Relaxed structures from a DFT study of the reaction CHC* → C2* + H* on Ru(0001) precovered with 11.8 F per nm²

They can include metastable forms and reference structures, such as a clean host or a free molecule. Learned potentials proposed many of the starting structures, and made any amorphous part.

A slab (F12Ru64), relaxed in rev-vdW-DF2 with the first 32 atoms held:
76
Lattice="10.8425 0 0 -5.4212 9.3898 0 0 0 22.5" pbc="T T F"
Ru 0 1.565 6
Ru 2.711 1.565 6
Ru 5.421 1.565 6
Ru 8.132 1.565 6
Ru -1.355 3.912 6
Ru 1.355 3.912 6
Ru 4.066 3.912 6
Ru 6.777 3.912 6
Ru -2.711 6.26 6
Ru 0 6.26 6
Ru 2.711 6.26 6
Ru 5.421 6.26 6
Ru -4.066 8.607 6
Ru -1.355 8.607 6
Ru 1.355 8.607 6
Ru 4.066 8.607 6
Ru 1.355 0.783 8.138
Ru 4.066 0.783 8.138
Ru 6.777 0.783 8.138
Ru 9.487 0.783 8.138
Ru 0 3.13 8.138
Ru 2.711 3.13 8.138
Ru 5.421 3.13 8.138
Ru 8.132 3.13 8.138
Ru -1.355 5.477 8.138
Ru 1.355 5.477 8.138
Ru 4.066 5.477 8.138
Ru 6.777 5.477 8.138
Ru -2.711 7.825 8.138
Ru 0 7.825 8.138
Ru 2.711 7.825 8.138
Ru 5.421 7.825 8.138
Ru 0.002 1.553 10.285
Ru 2.715 1.58 10.291
Ru 5.426 1.562 10.278
Ru 8.14 1.57 10.289
Ru -1.353 3.912 10.277
Ru 1.355 3.907 10.264
Ru 4.063 3.904 10.287
Ru 6.781 3.916 10.273
Ru -2.697 6.254 10.264
Ru 0.003 6.258 10.276
Ru 2.717 6.255 10.26
Ru 5.437 6.262 10.278
Ru -4.063 8.612 10.266
Ru -1.357 8.606 10.269
Ru 1.36 8.607 10.263
Ru 4.066 8.606 10.284
Ru 6.752 0.738 12.343
Ru 1.405 0.791 12.328
Ru 4.084 0.771 12.296
Ru -0.028 3.103 12.326
Ru 5.417 3.129 12.347
Ru 8.112 3.154 12.313
Ru 1.38 5.433 12.307
Ru -1.328 5.49 12.336
Ru 4.099 5.51 12.32
Ru 6.811 5.495 12.324
Ru -2.728 7.8 12.293
Ru 2.669 7.78 12.317
Ru -0.013 7.861 12.291
Ru 9.531 0.716 12.392
Ru 2.679 3.201 12.413
Ru 5.423 7.871 12.351
F 8.13 1.477 13.865
F 4.08 2.423 13.903
F 6.737 3.959 13.911
F -3.907 7.044 13.912
F 0.049 9.251 13.947
F 1.973 4.427 14.016
F 4.809 8.989 14.014
F 1.766 0.761 14.201
F -0.244 2.956 14.203
F -1.385 5.582 14.234
F 4.351 5.561 14.197
F 2.439 7.727 14.198
